Relaxed point defects in In4GeS4 (Pa-3)

Each is one defect in a periodic cell, named by the atoms that it adds and removes. Nearby atoms may have rearranged, and its site needn't be the most stable one. Unless it was free, the lattice is the bulk crystal's, which may come from another functional.

One interstitial Be atom (BeGe8In32S32, charge +2), loosely relaxed in r2SCAN:
73
Lattice="12.3044 0 0 0 12.3044 0 0 0 12.3044" pbc="T T T"
In 11.537 2.567 0.406
In 6.994 8.963 0.422
Be 1.222 5.41 0.493
In 8.923 5.776 0.622
In 9.519 11.854 0.746
S 9.156 2.068 0.944
S 11.462 5.06 0.933
S 9.378 8.241 0.936
S 7.088 11.388 0.913
Ge 1.252 1.147 1.275
Ge 5.04 7.465 1.299
S 5.231 3.066 2.109
S 0.973 9.155 2.136
S 2.026 5.231 2.648
In 2.777 2.72 2.703
In 3.446 8.964 2.746
In 5.82 5.438 2.775
In 0.418 11.53 2.856
S 8.351 5.205 3.034
S 4.064 11.407 3.03
S 10.209 11.346 3.128
In 8.918 2.73 3.404
In 11.836 5.389 3.442
In 9.543 8.897 3.422
In 6.589 11.594 3.359
S 7.092 9.209 4.046
S 11.385 3.001 4.063
Ge 7.378 1.256 4.932
Ge 11.071 7.41 4.947
S 3.001 2.153 5.18
S 5.187 5.23 5.174
S 3.121 8.234 5.185
S 0.952 11.361 5.277
In 2.78 5.758 5.358
In 3.379 11.925 5.412
In 5.388 2.801 5.754
In 0.752 8.929 5.764
In 11.509 3.318 6.584
In 6.898 9.539 6.568
In 8.901 0.405 6.906
In 9.552 6.556 6.919
S 7.124 7.091 7.032
S 11.34 0.901 7.096
S 9.155 4.051 7.108
S 9.287 10.193 7.086
Ge 1.198 4.863 7.332
Ge 4.918 11.097 7.387
S 5.146 3.156 8.289
S 0.944 9.206 8.304
In 2.68 3.396 8.93
In 0.422 6.823 8.928
In 3.404 9.571 8.878
In 5.686 0.766 8.958
S 4.107 7.103 9.095
S 2.073 0.955 9.232
S 8.205 0.909 9.29
S 10.235 7.06 9.324
In 6.634 6.895 9.448
In 11.861 0.707 9.519
In 9.567 9.533 9.533
In 8.877 3.34 9.552
S 11.337 3.091 10.226
S 7.122 9.252 10.206
Ge 7.344 4.9 10.999
Ge 11.047 11.046 11.064
S 5.159 1.021 11.391
S 1.119 7.076 11.446
S 3.121 10.166 11.363
S 2.819 4.255 11.515
In 3.654 6.781 11.504
In 2.773 0.369 11.594
In 5.328 3.437 11.931
In 0.723 9.576 11.968

One interstitial Be atom (BeGe8In32S32, charge +4), loosely relaxed in r2SCAN:
73
Lattice="12.3044 0 0 0 12.3044 0 0 0 12.3044" pbc="T T T"
In 6.843 8.972 0.335
In 9.004 5.782 0.608
In 9.528 11.63 0.625
S 11.526 4.803 0.908
S 9.257 8.278 0.887
S 7.069 11.424 0.869
S 9.779 1.937 1.101
Ge 4.864 7.471 1.175
Ge 2.118 0.576 1.614
S 0.838 9.009 2.013
In 12.121 2.299 2.135
S 5.353 3.123 2.06
In 5.751 5.561 2.732
In 3.282 8.896 2.696
In 2.988 2.925 2.82
In 0.273 11.253 2.859
S 3.763 11.57 2.913
S 2.047 5.252 3.022
S 8.297 5.317 2.998
S 10.107 11.352 3.076
In 6.575 11.703 3.276
In 8.741 2.898 3.444
In 11.835 5.583 3.397
In 9.366 8.894 3.374
S 6.904 9.297 3.97
S 11.219 3.211 4.242
Ge 7.326 1.29 4.929
Ge 10.951 7.523 4.922
S 5.198 5.267 5.146
S 2.994 2.179 5.235
S 3.044 8.328 5.166
S 0.814 11.41 5.253
In 2.78 5.803 5.413
In 3.246 11.957 5.457
In 5.384 2.867 5.762
In 0.671 8.966 5.781
In 6.828 9.563 6.511
In 8.983 0.429 6.813
In 9.432 6.595 6.848
In 11.613 3.439 6.864
S 9.159 4.07 6.941
S 7.013 7.134 7.038
S 9.238 10.218 6.968
S 11.394 0.996 7.172
Ge 1.303 5.001 7.443
Ge 4.844 11.067 7.353
S 5.215 3.159 8.264
S 0.897 9.295 8.274
In 5.724 0.744 8.837
In 3.375 9.476 8.828
In 0.361 6.917 8.944
In 2.777 3.494 8.98
S 8.224 0.926 9.173
S 4.016 7.043 9.179
S 10.147 7.081 9.219
S 1.967 1.071 9.293
In 8.699 3.401 9.339
In 9.508 9.537 9.417
In 6.536 6.963 9.479
In 11.733 0.808 9.64
S 7.062 9.34 10.139
S 11.119 3.201 10.243
Ge 7.384 4.95 10.963
Ge 11.055 10.982 10.95
S 5.328 0.998 11.302
S 3.131 10.118 11.324
In 3.001 0.29 11.366
S 0.841 7.041 11.384
S 2.997 4.044 11.453
In 3.292 6.575 11.566
In 5.405 3.452 11.82
In 0.714 9.484 11.789
Be 10.616 3.341 12.153

One interstitial Be atom (BeGe8In32S32), loosely relaxed in r2SCAN:
73
Lattice="12.3044 0 0 0 12.3044 0 0 0 12.3044" pbc="T T T"
Be 1.21 5.314 0.33
In 6.978 8.949 0.445
In 11.54 2.596 0.473
In 9.022 5.743 0.699
In 9.528 11.871 0.775
S 9.368 8.248 0.943
S 7.097 11.389 0.927
S 9.159 2.078 1.004
S 11.511 5.049 1.09
Ge 1.257 1.135 1.276
Ge 5.031 7.431 1.301
S 5.331 2.987 2.079
S 2.321 5.237 2.052
S 0.97 9.154 2.16
In 2.846 2.763 2.577
In 5.778 5.393 2.782
In 3.441 8.887 2.823
In 0.431 11.537 2.882
S 4.062 11.358 3.02
S 8.308 5.232 3.086
S 10.217 11.361 3.146
In 9.539 8.901 3.444
In 6.58 11.637 3.369
In 8.996 2.797 3.471
In 0.133 5.353 3.676
S 7.067 9.243 4.043
S 11.44 3.016 4.12
Ge 7.368 1.323 4.924
Ge 11.063 7.34 4.868
S 2.997 2.135 5.079
S 4.99 5.257 5.138
In 2.476 5.711 5.272
S 3.087 8.229 5.252
S 0.932 11.365 5.304
In 3.361 11.917 5.389
In 5.345 2.857 5.72
In 0.681 8.909 5.776
In 11.568 3.357 6.649
In 6.845 9.509 6.567
In 8.855 0.435 6.914
In 9.538 6.586 6.885
S 7.08 7.061 7.032
S 11.292 0.912 7.128
S 9.168 4.059 7.124
S 9.218 10.218 7.118
Ge 4.863 11.057 7.386
Ge 1.258 4.857 7.472
S 5.126 3.099 8.254
S 0.89 9.154 8.33
In 5.677 0.729 8.929
In 3.343 9.513 8.868
In 2.649 3.293 8.959
In 0.342 6.75 8.99
S 4.108 7.07 9.111
S 2.049 0.822 9.212
S 8.188 0.923 9.312
S 10.143 7.075 9.333
In 11.835 0.68 9.536
In 6.634 6.897 9.47
In 8.876 3.362 9.557
In 9.521 9.544 9.557
S 7.076 9.272 10.219
S 11.32 3.055 10.284
Ge 7.393 4.925 11.05
Ge 11.03 11.027 11.089
S 5.137 0.982 11.36
S 2.868 4.158 11.387
S 1.107 7.058 11.432
S 3.105 10.123 11.366
In 3.637 6.699 11.521
In 2.746 0.321 11.583
In 5.372 3.404 11.898
In 0.711 9.545 11.994

One interstitial Be atom (BeGe8In32S32, charge +1, atomic moments summing to 0.6 μB), loosely relaxed in r2SCAN:
73
Lattice="12.3044 0 0 0 12.3044 0 0 0 12.3044" pbc="T T T"
In 11.526 2.552 0.418
In 6.973 8.94 0.437
Be 1.173 5.386 0.452
In 8.921 5.753 0.632
In 9.522 11.84 0.753
S 11.427 5.039 0.941
S 9.364 8.228 0.943
S 7.091 11.371 0.921
S 9.146 2.05 0.966
Ge 1.252 1.132 1.272
Ge 5.024 7.433 1.311
S 5.244 3.041 2.109
S 0.977 9.149 2.155
S 2.039 5.225 2.422
In 2.782 2.724 2.679
In 5.808 5.418 2.804
In 3.456 8.945 2.782
In 0.424 11.525 2.869
S 8.338 5.203 3.046
S 4.073 11.4 3.017
S 10.214 11.33 3.135
In 8.944 2.74 3.426
In 9.551 8.875 3.432
In 6.596 11.602 3.366
In 11.962 5.382 3.463
S 7.093 9.211 4.05
S 11.406 3.008 4.089
Ge 7.374 1.273 4.935
Ge 11.102 7.393 4.943
S 3.002 2.139 5.155
S 5.159 5.246 5.188
In 2.674 5.742 5.241
S 3.168 8.269 5.222
S 0.947 11.355 5.29
In 3.38 11.912 5.403
In 5.379 2.826 5.747
In 0.785 8.911 5.78
In 11.556 3.338 6.63
In 6.878 9.523 6.573
In 8.887 0.402 6.91
In 9.559 6.551 6.917
S 7.123 7.078 7.036
S 11.322 0.901 7.1
S 9.166 4.043 7.108
S 9.267 10.188 7.096
Ge 1.255 4.87 7.37
Ge 4.898 11.075 7.395
S 5.139 3.123 8.28
S 0.928 9.162 8.323
In 3.379 9.541 8.881
In 5.685 0.748 8.952
In 2.657 3.355 8.962
In 0.381 6.755 8.969
S 4.101 7.08 9.107
S 2.07 0.873 9.228
S 8.203 0.9 9.3
S 10.177 7.056 9.339
In 11.86 0.678 9.516
In 8.871 3.336 9.549
In 6.63 6.889 9.456
In 9.543 9.526 9.544
S 11.325 3.056 10.241
S 7.099 9.252 10.218
Ge 7.34 4.891 11.006
Ge 11.043 11.026 11.07
S 5.154 0.994 11.39
S 3.118 10.131 11.375
S 2.85 4.215 11.482
In 3.643 6.738 11.513
S 1.115 7.068 11.456
In 2.767 0.333 11.591
In 5.328 3.415 11.927
In 0.719 9.555 11.986

One interstitial Be atom (BeGe8In32S32, charge +3, atomic moments summing to 0.7 μB), loosely relaxed in r2SCAN:
73
Lattice="12.3044 0 0 0 12.3044 0 0 0 12.3044" pbc="T T T"
In 6.845 8.994 0.349
In 8.919 5.831 0.634
In 9.532 11.712 0.63
S 11.375 4.922 0.851
S 9.257 8.311 0.893
S 7.083 11.433 0.886
S 9.577 2.028 1.031
Ge 4.88 7.455 1.173
Ge 2.123 0.613 1.685
In 12.084 2.321 1.905
S 0.862 9.023 2.03
S 5.354 3.12 2.066
In 5.734 5.544 2.748
In 3.312 8.874 2.703
In 2.989 2.856 2.865
In 0.344 11.297 2.875
S 3.894 11.462 2.949
S 2.031 5.19 3.008
S 8.27 5.342 3.037
S 10.167 11.395 3.065
In 6.556 11.674 3.299
In 8.734 2.907 3.42
In 11.811 5.538 3.354
In 9.427 8.937 3.376
S 6.97 9.282 3.988
S 11.221 3.166 4.155
Ge 7.345 1.285 4.913
Ge 10.984 7.498 4.899
S 5.175 5.247 5.159
S 3.068 8.274 5.167
S 3.022 2.135 5.286
S 0.86 11.377 5.282
In 2.75 5.758 5.4
In 3.297 11.911 5.438
In 5.406 2.846 5.776
In 0.702 8.933 5.772
In 6.851 9.563 6.527
In 8.97 0.438 6.821
In 11.583 3.431 6.772
In 9.45 6.603 6.836
S 9.143 4.079 6.948
S 7.028 7.13 7.035
S 9.253 10.224 6.999
S 11.385 0.997 7.158
Ge 1.274 4.968 7.432
Ge 4.862 11.058 7.365
S 5.21 3.157 8.275
S 0.901 9.272 8.267
In 3.373 9.496 8.846
In 5.708 0.74 8.862
In 0.368 6.899 8.948
In 2.762 3.464 8.969
S 8.216 0.944 9.18
S 4.016 7.054 9.16
S 10.153 7.089 9.214
S 1.983 1.041 9.304
In 8.704 3.422 9.356
In 9.522 9.546 9.449
In 6.534 6.956 9.473
In 11.755 0.823 9.628
S 7.068 9.331 10.146
S 11.122 3.208 10.256
Ge 7.354 4.959 10.981
Ge 11.069 11.008 10.971
S 5.297 0.987 11.312
S 3.138 10.136 11.321
S 2.991 4.058 11.434
S 0.867 7.053 11.382
In 2.937 0.327 11.466
In 3.316 6.582 11.549
In 5.39 3.434 11.826
In 0.735 9.495 11.81
Be 10.535 3.385 12.139
